Relaxed structures from a DFT study of SiH4 adsorbed on amorphous HfO2 with 6.7 OH per nm²

They can include metastable forms and reference structures, such as a clean host or a free molecule. Learned potentials proposed many of the starting structures, and made any amorphous part.

A slab (H18Hf28O63Si), relaxed in r2SCAN+rVV10 with the first 49 atoms held:
110
Lattice="11.0452 0 0 -0.3012 10.8186 0 0 0 30" pbc="T T F"
H 3.936 6.808 5
O 4.146 7.473 5.655
H 0.503 1.544 6.021
H 2.618 3.776 6.006
O 1.034 0.885 6.479
O 1.971 3.436 6.627
H 6.892 8.544 6.691
O 1.544 9.102 6.869
O 9.528 8.735 7.066
Hf 3.057 7.979 7.209
H 4.377 10.627 7.22
O 2.018 6.307 7.3
O 4.565 9.685 7.311
O 6.901 8.257 7.61
Hf -0.088 9.996 7.559
O 10.165 4.413 7.75
Hf 2.333 1.742 7.914
O 4.261 1.958 7.916
Hf 1.026 4.792 7.981
H 6.879 6.044 7.958
O 9.872 0.572 8.287
O 6.962 5.309 8.578
O 7.571 2.533 8.751
Hf 8.725 8.243 8.782
O 1.72 0.124 8.932
Hf 5.617 9.168 9.042
O 1.548 3.061 9.13
Hf 8.717 4.309 9.109
O 3.958 7.954 9.117
Hf 5.618 2.347 9.356
O 9.403 6.454 9.389
O 10.53 9.066 9.431
O 5.564 0.263 9.567
Hf 8.797 1.012 9.78
O 7.66 9.826 9.836
O 0.983 5.385 9.872
O 5.046 4.194 9.951
O 6.887 7.56 9.973
O 9.74 2.813 10.215
Hf 6.206 5.764 10.69
O 1.466 8.172 10.661
Hf 0.733 10.249 10.7
Hf -0.152 6.857 10.828
Hf 0.517 3.438 10.92
O 7.726 4.499 10.956
O 4.279 2.079 11.061
O 6.846 1.814 11.203
Hf 3.387 7.977 11.179
O 5.192 9.052 11.168
O 9.956 0.164 11.261
O 0.981 1.476 11.337
O 4.174 6.113 11.329
O 2.796 10.175 11.546
Hf 5.157 0.3 11.635
O 10.295 5.039 11.592
Hf 7.382 8.7 11.749
Hf 4.027 4.005 11.767
O 9.404 8.091 11.791
O 2.091 3.872 12.158
O 6.732 6.885 12.468
O 6.689 10.462 12.502
Hf 7.48 3.123 12.609
O 5.774 4.24 12.61
O 0.448 9.901 12.727
O 0.389 6.871 12.916
Hf 10.786 1.061 12.987
O -0.07 3.155 13.214
O 3.02 8.11 13.241
O 8.858 1.726 13.265
O 4.419 0.161 13.525
Hf 10.226 5.15 13.577
O 8.282 4.692 13.802
Hf 10.155 8.589 13.751
O 7.941 8.76 13.84
Hf 2.244 10.081 13.756
H 5.802 4.854 13.928
O 3.209 5.2 14.01
O 1.566 1.225 14.071
O 6.565 1.869 14.11
Hf 7.915 0.131 14.162
Hf 1.863 3.323 14.157
O 3.901 2.857 14.301
Hf 7.416 6.691 14.376
Hf 1.933 6.799 14.372
O 9.632 10.514 14.388
O 9.457 6.831 14.621
O 0.754 5.052 14.808
O 5.886 5.294 14.848
O 0.993 8.615 14.858
Hf 4.924 1.314 15.087
O 3.104 10.67 15.705
O 6.194 10.652 15.68
Hf 4.186 4.664 15.798
H 10.123 3.211 15.913
O 6.619 7.643 15.947
H 6.098 9.716 15.944
O 2.341 3.589 16.244
O 2.959 6.448 16.169
H 8.582 1.389 16.307
H 2.499 10.72 16.45
H 6.035 7.133 16.53
O 5.024 2.787 16.619
H 1.67 4.17 16.619
H 7.856 3.672 16.685
Si 9.003 2.739 16.758
H 3.167 6.913 16.983
H 5.356 2.794 17.518
O 4.92 5.518 17.485
H 5.681 5.189 17.966
H 9.471 2.608 18.159

A slab (H18Hf28O63Si), relaxed in r2SCAN+rVV10 with the first 49 atoms held:
110
Lattice="11.0452 0 0 -0.3012 10.8186 0 0 0 30" pbc="T T F"
H 3.936 6.808 5
O 4.146 7.473 5.655
H 0.503 1.544 6.021
H 2.618 3.776 6.006
O 1.034 0.885 6.479
O 1.971 3.436 6.627
H 6.892 8.544 6.691
O 1.544 9.102 6.869
O 9.528 8.735 7.066
Hf 3.057 7.979 7.209
H 4.377 10.627 7.22
O 2.018 6.307 7.3
O 4.565 9.685 7.311
O 6.901 8.257 7.61
Hf -0.088 9.996 7.559
O 10.165 4.413 7.75
Hf 2.333 1.742 7.914
O 4.261 1.958 7.916
Hf 1.026 4.792 7.981
H 6.879 6.044 7.958
O 9.872 0.572 8.287
O 6.962 5.309 8.578
O 7.571 2.533 8.751
Hf 8.725 8.243 8.782
O 1.72 0.124 8.932
Hf 5.617 9.168 9.042
O 1.548 3.061 9.13
Hf 8.717 4.309 9.109
O 3.958 7.954 9.117
Hf 5.618 2.347 9.356
O 9.403 6.454 9.389
O 10.53 9.066 9.431
O 5.564 0.263 9.567
Hf 8.797 1.012 9.78
O 7.66 9.826 9.836
O 0.983 5.385 9.872
O 5.046 4.194 9.951
O 6.887 7.56 9.973
O 9.74 2.813 10.215
Hf 6.206 5.764 10.69
O 1.466 8.172 10.661
Hf 0.733 10.249 10.7
Hf -0.152 6.857 10.828
Hf 0.517 3.438 10.92
O 7.726 4.499 10.956
O 4.279 2.079 11.061
O 6.846 1.814 11.203
Hf 3.387 7.977 11.179
O 5.192 9.052 11.168
O 9.955 0.161 11.261
O 0.98 1.474 11.333
O 4.175 6.113 11.33
O 2.796 10.173 11.547
Hf 5.157 0.3 11.635
O 10.293 5.041 11.589
Hf 7.383 8.702 11.748
Hf 4.027 4.004 11.765
O 9.404 8.091 11.791
O 2.092 3.869 12.159
O 6.734 6.887 12.469
O 6.687 10.46 12.502
Hf 7.48 3.122 12.613
O 5.772 4.238 12.613
O 0.446 9.901 12.726
O 0.387 6.87 12.918
Hf 10.785 1.062 12.98
O -0.071 3.155 13.198
O 3.015 8.107 13.242
O 8.857 1.72 13.259
O 4.417 0.163 13.525
Hf 10.221 5.15 13.574
O 8.28 4.692 13.806
Hf 10.156 8.59 13.751
O 7.945 8.765 13.84
Hf 2.243 10.083 13.755
H 5.798 4.858 13.931
O 3.2 5.197 14.016
O 1.57 1.222 14.061
O 6.565 1.864 14.11
Hf 7.912 0.13 14.162
Hf 1.858 3.321 14.159
O 3.897 2.857 14.309
Hf 7.415 6.691 14.376
Hf 1.928 6.798 14.373
O 9.637 10.52 14.397
O 9.455 6.834 14.618
O 0.743 5.043 14.812
O 5.88 5.301 14.849
O 0.989 8.616 14.86
Hf 4.924 1.315 15.09
H 10.552 2.457 15.747
O 6.189 10.648 15.677
O 3.102 10.671 15.705
Hf 4.182 4.664 15.802
O 6.618 7.651 15.944
H 6.095 9.712 15.941
O 2.338 3.587 16.249
O 2.951 6.448 16.17
H 8.64 1.178 16.465
H 6.031 7.145 16.527
H 2.498 10.715 16.451
O 5.032 2.793 16.619
H 1.666 4.173 16.617
Si 10.009 1.626 16.845
H 3.155 6.909 16.988
H 10.875 0.466 17.131
H 5.408 2.797 17.5
O 4.904 5.524 17.49
H 5.654 5.197 17.99
H 9.866 2.477 18.053

A slab (H18Hf28O63Si), relaxed in r2SCAN+rVV10 with the first 49 atoms held:
110
Lattice="11.0452 0 0 -0.3012 10.8186 0 0 0 30" pbc="T T F"
H 3.936 6.808 5
O 4.146 7.473 5.655
H 0.503 1.544 6.021
H 2.618 3.776 6.006
O 1.034 0.885 6.479
O 1.971 3.436 6.627
H 6.892 8.544 6.691
O 1.544 9.102 6.869
O 9.528 8.735 7.066
Hf 3.057 7.979 7.209
H 4.377 10.627 7.22
O 2.018 6.307 7.3
O 4.565 9.685 7.311
O 6.901 8.257 7.61
Hf -0.088 9.996 7.559
O 10.165 4.413 7.75
Hf 2.333 1.742 7.914
O 4.261 1.958 7.916
Hf 1.026 4.792 7.981
H 6.879 6.044 7.958
O 9.872 0.572 8.287
O 6.962 5.309 8.578
O 7.571 2.533 8.751
Hf 8.725 8.243 8.782
O 1.72 0.124 8.932
Hf 5.617 9.168 9.042
O 1.548 3.061 9.13
Hf 8.717 4.309 9.109
O 3.958 7.954 9.117
Hf 5.618 2.347 9.356
O 9.403 6.454 9.389
O 10.53 9.066 9.431
O 5.564 0.263 9.567
Hf 8.797 1.012 9.78
O 7.66 9.826 9.836
O 0.983 5.385 9.872
O 5.046 4.194 9.951
O 6.887 7.56 9.973
O 9.74 2.813 10.215
Hf 6.206 5.764 10.69
O 1.466 8.172 10.661
Hf 0.733 10.249 10.7
Hf -0.152 6.857 10.828
Hf 0.517 3.438 10.92
O 7.726 4.499 10.956
O 4.279 2.079 11.061
O 6.846 1.814 11.203
Hf 3.387 7.977 11.179
O 5.192 9.052 11.168
O 9.95 0.165 11.266
O 0.977 1.475 11.336
O 4.173 6.112 11.328
O 2.795 10.174 11.546
Hf 5.158 0.301 11.636
O 10.297 5.039 11.592
Hf 7.382 8.701 11.747
Hf 4.025 4.005 11.765
O 9.404 8.089 11.791
O 2.09 3.867 12.161
O 6.729 6.888 12.467
O 6.691 10.462 12.499
Hf 7.478 3.123 12.611
O 5.771 4.239 12.61
O 0.447 9.9 12.726
O 0.389 6.868 12.918
Hf 10.786 1.061 12.988
O -0.072 3.155 13.218
O 3.017 8.106 13.241
O 8.861 1.731 13.278
O 4.42 0.155 13.526
Hf 10.223 5.151 13.577
O 8.277 4.703 13.786
Hf 10.155 8.589 13.751
O 7.94 8.761 13.838
Hf 2.244 10.081 13.755
H 5.801 4.857 13.926
O 3.203 5.197 14.014
O 1.575 1.222 14.06
O 6.557 1.863 14.098
Hf 7.913 0.13 14.161
Hf 1.86 3.323 14.162
O 3.9 2.857 14.306
Hf 7.415 6.694 14.373
Hf 1.929 6.798 14.374
O 9.632 10.511 14.389
O 9.456 6.833 14.621
O 0.746 5.046 14.819
O 5.886 5.299 14.846
O 0.991 8.615 14.859
Hf 4.924 1.314 15.087
O 3.103 10.671 15.706
O 6.198 10.654 15.683
Hf 4.189 4.665 15.799
O 6.618 7.648 15.945
H 6.103 9.717 15.946
H 10.802 2.099 16.001
O 2.96 6.449 16.169
H 8.473 1.488 16.305
O 2.348 3.591 16.251
H 9.104 3.822 16.301
H 2.497 10.721 16.45
H 6.033 7.143 16.529
O 5.042 2.792 16.616
H 1.68 4.178 16.623
Si 9.536 2.457 16.68
H 3.166 6.912 16.985
H 5.347 2.785 17.524
O 4.912 5.519 17.49
H 5.67 5.19 17.977
H 9.723 2.376 18.149

A slab (H18Hf28O63Si), relaxed in r2SCAN+rVV10 with the first 49 atoms held:
110
Lattice="11.0452 0 0 -0.3012 10.8186 0 0 0 30" pbc="T T F"
H 3.936 6.808 5
O 4.146 7.473 5.655
H 0.503 1.544 6.021
H 2.618 3.776 6.006
O 1.034 0.885 6.479
O 1.971 3.436 6.627
H 6.892 8.544 6.691
O 1.544 9.102 6.869
O 9.528 8.735 7.066
Hf 3.057 7.979 7.209
H 4.377 10.627 7.22
O 2.018 6.307 7.3
O 4.565 9.685 7.311
O 6.901 8.257 7.61
Hf -0.088 9.996 7.559
O 10.165 4.413 7.75
Hf 2.333 1.742 7.914
O 4.261 1.958 7.916
Hf 1.026 4.792 7.981
H 6.879 6.044 7.958
O 9.872 0.572 8.287
O 6.962 5.309 8.578
O 7.571 2.533 8.751
Hf 8.725 8.243 8.782
O 1.72 0.124 8.932
Hf 5.617 9.168 9.042
O 1.548 3.061 9.13
Hf 8.717 4.309 9.109
O 3.958 7.954 9.117
Hf 5.618 2.347 9.356
O 9.403 6.454 9.389
O 10.53 9.066 9.431
O 5.564 0.263 9.567
Hf 8.797 1.012 9.78
O 7.66 9.826 9.836
O 0.983 5.385 9.872
O 5.046 4.194 9.951
O 6.887 7.56 9.973
O 9.74 2.813 10.215
Hf 6.206 5.764 10.69
O 1.466 8.172 10.661
Hf 0.733 10.249 10.7
Hf -0.152 6.857 10.828
Hf 0.517 3.438 10.92
O 7.726 4.499 10.956
O 4.279 2.079 11.061
O 6.846 1.814 11.203
Hf 3.387 7.977 11.179
O 5.192 9.052 11.168
O 9.955 0.162 11.261
O 0.98 1.474 11.333
O 4.175 6.113 11.33
O 2.796 10.173 11.547
Hf 5.157 0.3 11.635
O 10.293 5.041 11.589
Hf 7.383 8.702 11.748
Hf 4.027 4.004 11.765
O 9.404 8.091 11.791
O 2.092 3.869 12.159
O 6.734 6.887 12.469
O 6.688 10.46 12.502
Hf 7.48 3.122 12.614
O 5.772 4.238 12.613
O 0.446 9.901 12.726
O 0.388 6.87 12.918
Hf 10.785 1.062 12.98
O -0.071 3.155 13.197
O 3.015 8.107 13.242
O 8.857 1.72 13.259
O 4.417 0.163 13.525
Hf 10.221 5.15 13.574
O 8.28 4.692 13.806
Hf 10.156 8.59 13.752
O 7.945 8.765 13.84
Hf 2.243 10.083 13.755
H 5.798 4.858 13.931
O 3.201 5.197 14.016
O 1.571 1.222 14.06
O 6.564 1.864 14.109
Hf 7.912 0.131 14.162
Hf 1.858 3.321 14.159
O 3.897 2.857 14.309
Hf 7.415 6.691 14.376
Hf 1.928 6.798 14.373
O 9.637 10.52 14.397
O 9.455 6.833 14.618
O 0.743 5.043 14.812
O 5.88 5.302 14.849
O 0.989 8.616 14.86
Hf 4.924 1.315 15.09
H 10.558 2.461 15.747
O 6.189 10.649 15.678
O 3.102 10.671 15.705
Hf 4.182 4.664 15.802
O 6.618 7.651 15.944
H 6.095 9.712 15.941
O 2.339 3.586 16.249
O 2.95 6.448 16.171
H 8.63 1.196 16.448
H 6.031 7.145 16.527
H 2.498 10.713 16.452
O 5.035 2.793 16.618
H 1.668 4.171 16.62
Si 9.996 1.641 16.843
H 3.155 6.909 16.988
H 10.854 0.478 17.147
H 5.414 2.799 17.497
O 4.906 5.525 17.489
H 9.842 2.499 18.044
H 5.656 5.198 17.989
